Relaxed structures from a DFT study of the intrinsic stacking fault on (111) in a random zinc-blende In0.5Ga0.5P alloy

They can include metastable forms and reference structures, such as a clean host or a free molecule. Learned potentials proposed many of the starting structures, and made any amorphous part.

The alloy (36 Ga, 36 In and 72 P atoms), relaxed in r2SCAN:
144
Lattice="12.0444 -6.9538 0 0 13.9076 0 2.0074 1.159 19.6937" pbc="T T T"
Ga 10.053 8.14 0.348
Ga 12.035 -2.312 0.398
Ga 10.052 1.13 0.424
In 1.956 1.253 0.399
In 6.054 1.256 0.424
In 11.982 4.627 0.375
Ga 4.017 4.697 0.383
Ga 8.004 4.69 0.395
Ga 2.002 8.045 0.427
In 6.038 8.031 0.412
In 3.994 11.506 0.407
In 8.142 -2.352 0.451
P 11.944 -2.371 2.788
P 10.014 1.019 2.788
P 4.138 4.615 2.786
P 7.932 4.731 2.776
P 2.161 8.152 2.801
P 10.035 8.234 2.756
P 5.891 1.204 2.946
P 12.018 4.665 2.88
P 4.013 11.434 2.916
P 8.134 -2.405 2.986
P 1.964 1.306 2.952
P 6.067 8.106 2.975
Ga 11.971 -4.592 3.636
In 2.014 5.753 3.581
In 6.022 -1.209 3.715
Ga 10.057 -1.193 3.662
In 12.057 2.27 3.674
Ga 3.973 2.39 3.659
In 8.028 2.35 3.705
Ga 6.035 5.817 3.676
In 9.991 5.879 3.724
Ga 4.088 9.23 3.734
Ga 8.077 9.234 3.7
In 2.029 12.768 3.76
P 11.887 -4.683 6.026
P 3.977 2.327 6.038
P 10.025 -0.998 6.051
P 1.974 5.803 6.104
P 6.17 5.835 6.083
P 8.088 9.156 6.099
P 4.142 9.296 6.142
P 5.897 -1.249 6.23
P 11.953 2.38 6.22
P 8.151 2.408 6.259
P 10.082 5.798 6.291
P 1.993 12.566 6.292
In 4.055 4.687 6.949
Ga 6.098 8.106 6.864
Ga 10.033 8.083 6.947
In 8.053 -2.332 6.973
In 11.981 -2.325 7.024
In 1.923 1.119 6.961
In 6.031 1.158 6.97
Ga 10.069 1.188 7
Ga 12.029 4.593 7.042
Ga 8.091 4.683 6.974
In 2.019 8.153 7.001
Ga 4.002 11.534 7.053
P 6.061 8.172 9.243
P 8.035 4.632 9.347
P 10.149 8.208 9.328
P 10.167 1.048 9.398
P 12.158 4.492 9.431
P 8.065 -2.147 9.521
P 5.978 1.039 9.502
P 1.842 1.097 9.511
P 3.855 4.701 9.482
P 1.926 8.035 9.539
P 4.006 11.699 9.458
P 12.03 -2.338 9.599
In 8.073 2.245 10.223
Ga 12.042 2.233 10.248
In 5.99 5.843 10.23
In 10.12 5.819 10.21
Ga 1.967 12.733 10.231
Ga 12.02 -4.623 10.292
Ga 6.019 -1.186 10.296
Ga 10.079 -1.16 10.332
In 3.936 2.3 10.281
Ga 1.937 5.807 10.33
In 4.018 9.279 10.263
In 8.079 9.34 10.256
P 12.015 2.152 12.629
P 1.871 12.785 12.61
P 11.93 -4.667 12.674
P 6.101 -1.263 12.698
P 10.072 -1.185 12.73
P 2.021 5.92 12.713
P 8.008 2.17 12.75
P 3.988 2.332 12.784
P 5.961 5.898 12.76
P 10.111 5.858 12.752
P 4.163 9.224 12.798
P 8.08 9.407 12.802
Ga 10.074 -3.455 13.537
In 3.994 -0.064 13.525
Ga 8.056 -0.092 13.474
Ga 12.043 -0.058 13.499
In 10.036 3.449 13.544
Ga 12.03 7.006 13.518
In 1.991 10.387 13.461
Ga 6.08 10.405 13.547
In 1.935 3.527 13.585
In 6.035 3.518 13.62
Ga 4.018 6.975 13.571
In 8.048 7.03 13.65
P 7.982 -0.037 15.833
P 10.208 -3.547 15.937
P 12.053 -0.156 15.893
P 12.053 7.097 15.924
P 6.028 10.273 15.918
P 4.121 6.898 15.961
P 1.9 10.391 15.981
P 3.85 0.054 16.056
P 2.065 3.524 16.128
P 9.862 3.567 16.063
P 6.02 3.661 16.158
P 8.077 7.016 16.187
In 8.088 -2.398 16.731
Ga 12.102 -2.366 16.8
In 10.032 1.131 16.776
Ga 1.938 1.244 16.812
In 5.982 1.204 16.794
Ga 6.027 8.061 16.827
Ga 10.104 8.141 16.814
In 3.993 11.532 16.787
Ga 4.023 4.709 16.878
In 11.958 4.72 16.861
Ga 7.992 4.753 16.908
In 2.024 8.029 16.858
P 13.953 -5.742 19.187
P 12.182 -2.37 19.191
P 5.915 8.077 19.23
P 10.178 8.079 19.217
P 8.095 -2.347 19.251
P 6.018 1.158 19.312
P 10.142 1.193 19.315
P 4.023 4.821 19.27
P 8.015 4.821 19.272
P 3.964 11.412 19.3
P 11.888 4.559 19.397
P 1.995 8.098 19.421

The alloy (36 Ga, 36 In and 72 P atoms), relaxed in r2SCAN:
144
Lattice="12.0444 -6.9538 0 0 13.9076 0 -2.0074 1.159 19.6951" pbc="T T T"
Ga 10.053 -5.766 0.363
In 8.13 -2.352 0.416
Ga 10.051 1.138 0.447
In 1.97 1.26 0.405
In 6.038 1.257 0.389
Ga 0.003 4.646 0.408
In 11.978 4.618 0.353
Ga 4.011 4.694 0.388
Ga 7.99 4.693 0.387
Ga 1.994 8.033 0.418
In 6.032 8.015 0.4
In 4.002 11.501 0.45
P 10.033 -5.673 2.779
P 10.02 1.028 2.82
P -0.07 4.59 2.799
P 4.135 4.612 2.801
P 7.908 4.728 2.764
P 2.155 8.131 2.786
P 8.119 -2.407 2.941
P 5.87 1.205 2.901
P -0.032 11.603 2.853
P 1.995 1.326 2.96
P 6.057 8.077 2.958
P 4.036 11.429 2.97
Ga 10.047 -1.222 3.615
Ga -0.052 2.364 3.635
In 6.053 -1.171 3.729
In 2.01 -1.129 3.712
In 7.985 2.346 3.677
Ga 4.009 2.403 3.712
In 2.042 5.76 3.656
Ga 6.02 5.801 3.71
In 9.978 5.85 3.689
In 0.043 9.228 3.703
Ga 4.079 9.188 3.714
Ga 8.04 9.243 3.665
P 10.03 -1.135 5.983
P -0.055 2.31 6.017
P 7.909 9.211 6.045
P 4.115 2.419 6.126
P 6.074 5.774 6.146
P 4.059 9.151 6.112
P 6.005 -0.998 6.245
P 7.943 2.394 6.223
P 10.011 5.611 6.236
P 2.153 5.848 6.206
P 1.88 12.667 6.228
P 0.14 9.307 6.262
In 2.022 1.173 6.941
In 0.014 4.673 6.938
Ga 4.099 4.671 6.936
Ga 2.095 8.115 6.947
Ga 6.024 8.055 6.892
In 8.028 -2.323 7.021
Ga 6.029 1.236 7.004
In 10.04 1.183 6.998
Ga 8.008 4.608 7.017
In 9.964 8.045 6.981
In 4.007 11.559 7.022
Ga -0.025 11.562 7.061
P 4.045 4.625 9.317
P 2.055 8.18 9.307
P 6.137 8.196 9.29
P 6.141 1.08 9.401
P 8.145 4.505 9.412
P 1.972 1.05 9.48
P 9.945 1.07 9.537
P -0.172 4.701 9.474
P 9.88 8.046 9.523
P -0.017 11.717 9.466
P 8.03 -2.339 9.598
P 4.037 -2.154 9.557
Ga 8.026 2.246 10.243
In 4.053 2.257 10.236
In 1.984 5.822 10.211
In 6.11 5.821 10.208
Ga 9.99 5.782 10.242
Ga 6.067 -1.148 10.31
Ga 9.966 -1.15 10.349
In -0.07 2.302 10.278
In -0.014 9.288 10.262
In 4.089 9.333 10.278
Ga 8.003 9.278 10.277
Ga 1.997 12.737 10.305
P 8.003 2.158 12.627
P 9.893 5.828 12.618
P 6.061 -1.18 12.718
P 10.051 -1.034 12.724
P 1.947 5.888 12.747
P 6.095 5.861 12.748
P 7.91 9.239 12.665
P 2.08 12.653 12.704
P 3.988 2.173 12.758
P -0.027 2.33 12.781
P 0.141 9.227 12.798
P 4.072 9.408 12.818
Ga 6.065 -3.448 13.541
Ga 4.045 -0.092 13.472
Ga 8.027 -0.053 13.498
In 10.02 3.434 13.477
In 6.021 3.452 13.539
Ga 8.012 7.009 13.521
Ga 2.063 10.407 13.54
In -0.03 13.844 13.531
In 9.961 -3.432 13.581
In 2.014 3.517 13.628
Ga 0.008 6.975 13.565
In 4.029 7.026 13.647
P 3.976 -0.037 15.833
P 6.2 -3.542 15.941
P 8.041 -0.155 15.893
P 8.042 7.099 15.928
P 2.014 10.27 15.912
P 9.936 3.441 15.996
P 0.109 6.897 15.956
P 10.098 -3.431 16.127
P 5.847 3.571 16.058
P -0.168 13.959 16.06
P 2.006 3.655 16.163
P 4.065 7.018 16.183
In 4.07 11.507 16.727
Ga 9.969 -5.706 16.823
Ga 8.095 -2.365 16.808
In 6.024 1.138 16.777
In 1.968 1.194 16.79
Ga 2.012 8.058 16.822
Ga 6.093 8.143 16.812
In -0.011 11.532 16.8
In 10.054 1.074 16.859
Ga 0.011 4.709 16.875
In 7.941 4.72 16.861
Ga 3.975 4.757 16.901
P 9.942 -5.737 19.202
P 8.174 -2.369 19.201
P 1.892 8.069 19.224
P 6.165 8.081 19.215
P 4.066 11.549 19.247
P 1.995 1.14 19.307
P 6.128 1.203 19.316
P 0.008 4.822 19.266
P 3.991 4.825 19.262
P -0.041 11.409 19.314
P 10.014 1.144 19.422
P 7.86 4.559 19.397

The alloy (36 Ga, 36 In and 72 P atoms), relaxed in r2SCAN:
144
Lattice="12.0444 -6.9538 0 0 13.9076 0 0 -2.3179 19.6907" pbc="T T T"
Ga 10.051 -5.759 0.346
In 8.138 -2.344 0.415
Ga 12.042 -2.297 0.416
Ga 10.043 1.129 0.436
In 1.968 1.263 0.395
In 6.045 1.255 0.42
In 11.983 4.613 0.397
Ga 4.004 4.695 0.383
Ga 7.989 4.676 0.38
Ga 1.991 8.028 0.397
In 6.04 8.02 0.423
In 4.012 11.508 0.457
P 10.031 -5.644 2.751
P 11.963 -2.339 2.817
P 10.004 1.013 2.806
P 4.122 4.617 2.79
P 7.906 4.707 2.752
P 2.145 8.121 2.756
P 8.128 -2.383 2.938
P 5.891 1.203 2.941
P 1.995 1.34 2.944
P 12.017 4.64 2.909
P 4.045 -2.466 2.977
P 6.066 8.093 2.99
Ga 11.992 -4.574 3.608
In 9.957 5.886 3.636
Ga 8.062 -4.624 3.681
Ga 10.036 -1.206 3.677
In 2.026 -1.105 3.722
In 8.016 2.34 3.73
Ga 4.012 2.408 3.698
In 2.038 5.769 3.679
Ga 6.018 5.79 3.675
In 0.027 9.179 3.686
Ga 4.044 9.187 3.686
In 6.067 -1.181 3.776
P 11.995 -4.617 5.979
P 8.014 -4.489 6.067
P 9.955 -1.091 6.083
P 4.16 2.399 6.101
P 6.067 5.678 6.083
P 3.882 9.164 6.062
P 1.982 -1.16 6.24
P 12.039 2.114 6.238
P 2.136 5.825 6.238
P 9.885 5.756 6.167
P 6.139 -1.076 6.309
P 8.097 2.322 6.296
In 2.025 1.261 6.942
Ga 4.099 4.645 6.912
In 6.015 8.099 6.942
In 9.993 -5.767 7.045
In 4.051 -2.386 6.989
Ga 8.085 -2.281 6.964
In 12.025 -2.289 6.965
Ga 10.04 1.093 7.012
Ga 6.087 1.218 6.972
In 11.953 4.548 7.008
Ga 8.006 4.606 6.974
Ga 2.01 8.076 7.034
P 6.025 1.156 9.347
P 4.062 4.699 9.279
P 8.178 -2.423 9.372
P 10.16 1.001 9.409
P 8.124 4.724 9.35
P 2.01 8.24 9.444
P 3.985 -2.465 9.516
P 11.954 -2.402 9.512
P 1.835 1.244 9.478
P 11.872 4.553 9.546
P 6.049 8.286 9.498
P 10.032 -5.807 9.612
In 1.934 -1.176 10.248
In 6.079 -1.238 10.206
Ga 10.041 -1.247 10.245
In 8.119 2.328 10.206
Ga 12.006 2.287 10.241
In 3.979 2.363 10.239
In 1.998 5.811 10.24
Ga 8.069 -4.632 10.312
Ga 11.973 -4.614 10.348
Ga 10.004 5.804 10.293
In 6.072 5.877 10.277
Ga 4.017 9.234 10.32
P 10.012 -1.326 12.626
P 11.906 2.341 12.617
P 8.06 -4.662 12.718
P 6.005 -1.31 12.738
P 0.014 2.445 12.723
P 8.11 2.377 12.748
P 9.92 5.765 12.677
P 4.092 9.162 12.712
P 1.983 -1.146 12.759
P 3.954 2.415 12.765
P 2.151 5.748 12.782
P 6.071 5.936 12.817
Ga 6.05 -3.569 13.472
Ga 10.03 -3.535 13.492
In 12.031 -0.05 13.475
In 8.029 -0.03 13.539
Ga 10.024 3.529 13.519
Ga 8.069 6.981 13.544
In 1.982 10.37 13.519
In 11.977 -6.909 13.579
In 4.027 0.032 13.614
Ga 2.012 3.503 13.568
In 6.045 3.551 13.641
Ga 4.065 6.924 13.553
P 5.977 -3.513 15.831
P 10.042 -3.631 15.884
P 10.049 3.622 15.928
P 4.015 6.796 15.921
P 8.202 6.89 15.944
P 11.945 -0.033 15.993
P 2.114 3.427 15.956
P 0.06 0.045 16.125
P 7.855 0.097 16.057
P 1.842 10.488 16.053
P 4.009 0.181 16.152
P 6.072 3.54 16.179
In 6.075 8.032 16.731
Ga 10.102 -5.838 16.799
In 3.976 -2.277 16.793
In 8.025 -2.337 16.767
In 0.011 4.551 16.848
Ga 4.023 4.582 16.822
Ga 8.097 4.665 16.813
Ga 11.977 4.721 16.824
In 1.992 8.065 16.804
Ga 2.014 1.236 16.869
In 9.952 1.244 16.862
Ga 5.978 1.276 16.897
P 10.185 -5.84 19.19
P 3.91 4.595 19.222
P 8.17 4.597 19.215
P 11.949 4.684 19.205
P 4.01 -2.331 19.311
P 8.129 -2.273 19.302
P 5.992 1.339 19.26
P 2.008 1.35 19.261
P 1.971 7.939 19.32
P 6.08 8.072 19.252
P 12.016 -2.333 19.406
P 9.878 1.078 19.4

The alloy (36 Ga, 36 In and 72 P atoms), relaxed in r2SCAN:
144
Lattice="12.0444 -6.9538 0 0 13.9076 0 -2.0074 1.159 19.6921" pbc="T T T"
Ga 10.059 -5.767 0.348
In 8.141 -2.363 0.425
Ga 10.05 1.133 0.444
In 1.972 1.261 0.401
In 6.053 1.254 0.391
Ga -0.007 4.648 0.421
In 11.979 4.629 0.373
Ga 4.012 4.696 0.385
Ga 7.984 4.685 0.401
Ga 1.987 8.045 0.414
In 6.026 8.015 0.422
In 4.011 11.501 0.445
P 10.041 -5.67 2.754
P 10.017 1.022 2.814
P -0.095 4.596 2.822
P 4.129 4.618 2.792
P 7.892 4.718 2.78
P 2.129 8.157 2.78
P 5.9 1.208 2.904
P -0.029 11.636 2.877
P 8.13 -2.429 2.951
P 1.996 1.336 2.957
P 6.034 8.086 2.988
P 4.048 11.44 2.964
Ga -0.055 2.361 3.641
In 2.028 5.774 3.61
In 6.076 -1.175 3.715
Ga 10.023 -1.208 3.656
In 2.04 -1.109 3.708
In 8.016 2.338 3.712
Ga 4.023 2.399 3.675
Ga 6.004 5.805 3.715
In 9.954 5.869 3.674
Ga 4.043 9.207 3.725
Ga 8.052 9.213 3.663
In 0.011 9.252 3.697
P 9.942 -1.073 6.035
P -0.023 2.303 6.017
P 8.032 9.095 6.03
P 4.18 2.383 6.055
P 6.024 5.778 6.138
P 2.096 5.897 6.137
P 3.904 9.207 6.113
P 6.186 -1.115 6.225
P 9.882 5.721 6.214
P -0.048 9.445 6.247
P 2.042 12.646 6.217
P 8.061 2.33 6.266
In 2.057 3.488 6.876
Ga 6.089 3.501 6.946
Ga 7.989 6.917 6.946
Ga 4.058 6.958 6.908
In 9.975 -3.452 6.953
In 4.08 0.006 7.018
Ga 8.071 0.049 7.013
Ga 9.976 3.505 7.045
In -0.033 7.013 6.954
Ga 1.999 10.415 6.97
In 6.033 10.372 6.951
In -0.047 13.843 7.009
P 6.122 3.406 9.341
P 4.044 6.973 9.29
P 8.158 7.084 9.34
P 8.024 -0.003 9.432
P 2.013 3.419 9.399
P 9.896 3.547 9.442
P 2.006 10.493 9.354
P 6.168 -3.424 9.496
P 9.918 -3.385 9.516
P -0.171 6.894 9.472
P 4.045 -0.195 9.554
P 0.007 13.751 9.56
Ga 8.02 2.263 10.196
In 1.986 5.804 10.229
In 6.119 5.816 10.2
Ga 9.98 5.811 10.226
Ga 8.046 -4.617 10.275
Ga 6.093 -1.186 10.297
Ga 9.948 -1.13 10.305
In 4.059 2.234 10.267
In -0.061 2.289 10.268
In -0.047 9.298 10.263
In 4.06 9.323 10.272
Ga 2.025 12.666 10.297
P 8.004 2.15 12.599
P 9.879 5.845 12.614
P 6.078 -1.203 12.716
P 10.044 -1.026 12.698
P 6.098 5.858 12.748
P 7.935 9.235 12.671
P 2.095 12.629 12.706
P 3.991 2.164 12.789
P -0.015 2.333 12.778
P 1.944 5.892 12.765
P 0.127 9.241 12.806
P 4.062 9.414 12.818
Ga 6.074 -3.463 13.538
Ga 4.057 -0.11 13.474
Ga 8.029 -0.055 13.493
In 6.032 3.448 13.54
In 10.001 3.446 13.473
Ga 8.01 7.011 13.534
In -0.022 13.84 13.512
In 9.976 -3.422 13.577
In 2.018 3.52 13.641
Ga -0.003 6.983 13.558
In 4.033 7.029 13.644
Ga 2.057 10.399 13.561
P 3.977 -0.048 15.834
P 6.2 -3.55 15.94
P 8.04 -0.154 15.885
P 8.037 7.099 15.938
P 2.007 10.27 15.926
P 9.927 3.445 15.995
P 0.102 6.9 15.952
P -0.165 13.961 16.045
P 10.101 -3.427 16.122
P 5.851 3.568 16.061
P 2.002 3.656 16.174
P 4.062 7.019 16.182
In 4.073 11.499 16.732
Ga 9.973 -5.705 16.811
Ga 8.095 -2.365 16.797
In 6.023 1.133 16.774
In 1.97 1.191 16.789
Ga 2.008 8.057 16.825
Ga 6.088 8.141 16.824
In -0.02 11.539 16.798
In 10.051 1.076 16.856
Ga 0.006 4.714 16.88
In 7.939 4.722 16.876
Ga 3.976 4.756 16.898
P 9.949 -5.738 19.188
P 8.18 -2.37 19.189
P 1.89 8.073 19.227
P 6.16 8.077 19.227
P 2.003 1.142 19.308
P 6.134 1.191 19.312
P 0.003 4.828 19.273
P 3.992 4.822 19.258
P -0.043 11.421 19.312
P 4.075 11.542 19.251
P 10.014 1.143 19.419
P 7.864 4.56 19.413

The alloy (36 Ga, 36 In and 72 P atoms), relaxed in r2SCAN:
144
Lattice="12.0444 -6.9538 0 0 13.9076 0 0 -2.3179 19.6888" pbc="T T T"
Ga 10.057 -5.767 0.341
In 8.145 -2.362 0.434
Ga 12.042 -2.303 0.41
Ga 10.047 1.134 0.447
In 1.972 1.252 0.404
In 6.055 1.256 0.414
In 11.981 4.63 0.373
Ga 4.006 4.702 0.381
Ga 7.981 4.684 0.399
Ga 1.988 8.041 0.408
In 6.028 8.021 0.418
In 4.007 11.509 0.463
P 10.043 -5.672 2.742
P 11.963 -2.36 2.807
P 10.016 1.015 2.819
P 4.125 4.624 2.786
P 7.888 4.715 2.778
P 2.136 8.141 2.772
P 5.903 1.2 2.931
P 12.015 4.672 2.878
P 4.043 -2.464 2.985
P 8.143 -2.432 2.962
P 2 1.31 2.96
P 6.041 8.09 2.982
Ga 11.998 -4.595 3.606
In 2.028 5.77 3.636
Ga 8.061 -4.699 3.669
In 6.085 -1.192 3.739
Ga 10.046 -1.218 3.662
In 8.02 2.341 3.728
Ga 4.014 2.408 3.66
Ga 6.002 5.813 3.707
In 9.953 5.869 3.657
In 0.022 9.236 3.68
Ga 4.042 9.202 3.712
In 2.024 -1.131 3.763
P 8.043 -4.823 6.041
P 12.026 -4.642 5.968
P 9.981 -1.094 6.043
P 4.161 2.418 6.032
P 6.018 5.796 6.129
P 3.896 9.191 6.094
P 12.016 2.467 6.221
P 9.885 5.73 6.193
P 2.088 5.893 6.172
P 2.018 -1.289 6.287
P 6.197 -1.146 6.255
P 8.073 2.347 6.287
In 4.081 0.04 6.941
In 2.025 3.48 6.904
Ga 6.075 3.529 6.921
Ga 4.052 6.963 6.923
In 11.969 -6.968 7.005
In 6.02 -3.591 6.963
In 9.999 -3.481 6.964
Ga 8.108 0.038 6.974
In 12.017 0.066 7.027
Ga 10.033 3.52 7.008
Ga 7.992 6.904 6.956
Ga 2.004 10.352 7.017
P 6.03 3.508 9.3
P 4.008 7.025 9.315
P 8.166 -0.072 9.364
P 1.822 3.417 9.434
P 10.182 3.616 9.385
P 8.156 7.025 9.361
P 2.027 10.258 9.424
P 6.042 -3.694 9.515
P 10 -3.478 9.534
P 4.032 -0.012 9.454
P 11.924 -6.844 9.553
P 11.894 0.061 9.57
In 6.081 -1.255 10.23
In 1.955 -1.212 10.22
In 8.12 2.348 10.196
Ga 12.016 2.349 10.24
Ga 10.026 5.843 10.247
In 6.073 5.873 10.235
Ga 8.069 -4.688 10.301
Ga 11.955 -4.597 10.33
Ga 10.018 -1.216 10.285
In 3.973 2.367 10.267
In 1.981 5.809 10.262
Ga 4.02 9.19 10.265
P 11.904 2.386 12.622
P 8.072 -4.694 12.717
P 10.006 -1.325 12.665
P 1.988 -1.157 12.741
P 8.104 2.382 12.746
P 0.012 2.458 12.717
P 9.92 5.774 12.65
P 4.093 9.155 12.681
P 6.002 -1.323 12.761
P 3.947 2.423 12.792
P 2.144 5.76 12.806
P 6.071 5.945 12.79
Ga 6.056 -3.59 13.463
Ga 10.028 -3.543 13.505
In 12.023 -0.019 13.474
Ga 10.015 3.547 13.518
Ga 4.068 6.927 13.548
Ga 8.069 6.966 13.548
In 1.997 10.371 13.527
In 11.982 -6.907 13.555
In 4.022 0.028 13.615
In 8.02 -0.024 13.553
Ga 2.004 3.512 13.582
In 6.044 3.565 13.638
P 5.98 -3.524 15.826
P 10.041 -3.638 15.892
P 10.043 3.626 15.926
P 4.021 6.797 15.916
P 8.202 6.879 15.945
P 11.942 -0.025 15.996
P 2.107 3.426 15.966
P 0.063 0.045 16.106
P 7.851 0.093 16.07
P 1.85 10.486 16.055
P 4.007 0.176 16.154
P 6.069 3.543 16.177
In 6.079 8.028 16.737
Ga 10.103 -5.847 16.794
In 3.983 -2.281 16.794
In 8.024 -2.346 16.776
Ga 4.018 4.585 16.82
Ga 8.094 4.661 16.821
Ga 11.98 4.725 16.805
In 1.996 8.062 16.802
Ga 2.013 1.231 16.872
In 9.947 1.248 16.869
Ga 5.975 1.279 16.896
In 0.007 4.558 16.852
P 10.187 -5.846 19.184
P 3.9 4.601 19.219
P 8.166 4.6 19.222
P 11.954 4.694 19.182
P 4.017 -2.331 19.312
P 8.137 -2.285 19.315
P 2.011 1.344 19.266
P 5.992 1.345 19.259
P 1.969 7.946 19.316
P 6.079 8.076 19.258
P 12.017 -2.33 19.413
P 9.87 1.085 19.409

The alloy (36 Ga, 36 In and 72 P atoms), relaxed in r2SCAN:
144
Lattice="12.0444 -6.9538 0 0 13.9076 0 2.0074 1.159 19.694" pbc="T T T"
Ga 10.056 8.139 0.347
In 8.142 -2.363 0.43
Ga 12.036 -2.304 0.403
Ga 10.047 1.132 0.441
In 1.971 1.254 0.393
In 6.05 1.258 0.402
In 11.976 4.629 0.372
Ga 4.007 4.694 0.378
Ga 7.983 4.683 0.41
Ga 1.989 8.042 0.403
In 6.024 8.022 0.427
In 4.007 11.5 0.453
P 11.95 -2.358 2.796
P 10.017 1.02 2.811
P 4.123 4.611 2.783
P 7.893 4.715 2.791
P 2.138 8.142 2.766
P 10.043 8.234 2.755
P 5.893 1.217 2.918
P 1.998 1.315 2.944
P 12.017 4.673 2.878
P 8.137 -2.426 2.959
P 6.036 8.092 2.994
P 4.049 11.432 2.973
Ga 12.004 -4.589 3.603
In 2.021 5.762 3.6
In 6.075 -1.172 3.707
Ga 10.038 -1.207 3.658
In 8.018 2.332 3.728
In 12.07 2.28 3.675
Ga 3.999 2.398 3.683
Ga 5.991 5.807 3.701
In 9.959 5.864 3.683
Ga 4.034 9.198 3.737
Ga 8.058 9.216 3.676
In 2.04 12.781 3.727
P 12.05 -4.634 5.964
P 9.969 -1.08 6.041
P 8.038 9.094 6.049
P 4.134 2.386 6.07
P 5.99 5.777 6.113
P 2.068 5.874 6.125
P 3.874 9.189 6.131
P 6.174 -1.117 6.214
P 12.013 2.451 6.215
P 9.891 5.712 6.228
P 2.039 12.624 6.241
P 8.061 2.316 6.286
In 10.022 -3.467 6.933
Ga 6.063 3.503 6.902
Ga 4.007 6.932 6.914
Ga 7.961 6.888 6.915
In 6.008 10.366 6.921
In 4.075 0.006 7.03
Ga 8.081 0.005 7.001
In 12.027 0.048 7.02
In 2.025 3.502 6.966
Ga 10.022 3.47 7.011
In 12.009 6.938 6.964
Ga 1.966 10.395 7.022
P 6.022 3.446 9.27
P 3.853 6.905 9.302
P 8.03 6.982 9.294
P 8.077 -0.199 9.406
P 10.149 3.413 9.39
P 1.871 10.487 9.431
P 10.184 -3.405 9.486
P 1.892 3.568 9.524
P 12.189 7.104 9.494
P 6.009 10.494 9.457
P 4.04 -0.144 9.573
P 12.014 -0.004 9.567
In 8.049 2.224 10.191
In 3.981 2.312 10.245
Ga 12.043 2.277 10.247
In 5.967 5.809 10.193
In 10.11 5.828 10.222
Ga 12.061 -4.58 10.323
Ga 6.067 -1.212 10.282
Ga 10.073 -1.184 10.323
Ga 1.956 5.832 10.27
In 3.953 9.263 10.263
In 8.087 9.327 10.285
Ga 1.981 12.752 10.258
P 12.026 2.168 12.637
P 1.869 12.793 12.64
P 11.951 -4.647 12.706
P 6.129 -1.262 12.696
P 10.075 -1.199 12.733
P 7.995 2.16 12.731
P 2.038 5.941 12.675
P 5.949 5.889 12.735
P 4.012 2.344 12.759
P 10.106 5.863 12.767
P 4.141 9.228 12.805
P 8.089 9.411 12.829
In 4.013 -0.054 13.508
Ga 8.07 -0.093 13.484
Ga 12.052 -0.054 13.477
In 10.026 3.446 13.532
Ga 12.028 7.016 13.535
In 1.988 10.4 13.502
Ga 6.077 10.404 13.54
Ga 10.084 -3.454 13.567
In 1.965 3.55 13.573
In 6.043 3.521 13.63
Ga 4.019 6.979 13.568
In 8.034 7.025 13.643
P 7.995 -0.036 15.84
P 12.062 -0.158 15.875
P 12.052 7.101 15.939
P 6.022 10.276 15.913
P 10.211 -3.545 15.959
P 3.858 0.062 16.042
P 4.124 6.899 15.956
P 1.904 10.403 16.016
P 2.077 3.53 16.118
P 9.86 3.565 16.056
P 6.023 3.66 16.164
P 8.074 7.018 16.181
In 8.081 -2.401 16.735
Ga 12.113 -2.364 16.798
In 10.046 1.133 16.777
In 5.989 1.199 16.795
Ga 1.945 1.25 16.807
Ga 6.027 8.063 16.823
Ga 10.1 8.14 16.828
In 4.004 11.548 16.801
Ga 4.026 4.713 16.878
In 11.948 4.722 16.873
Ga 7.993 4.756 16.902
In 2.024 8.028 16.853
P 13.959 -5.739 19.185
P 12.191 -2.371 19.187
P 5.906 8.073 19.224
P 10.169 8.075 19.233
P 8.086 -2.36 19.256
P 6.021 1.14 19.313
P 10.144 1.191 19.316
P 4.017 4.822 19.268
P 8.005 4.822 19.262
P 3.971 11.422 19.314
P 11.873 4.56 19.412
P 1.981 8.098 19.413
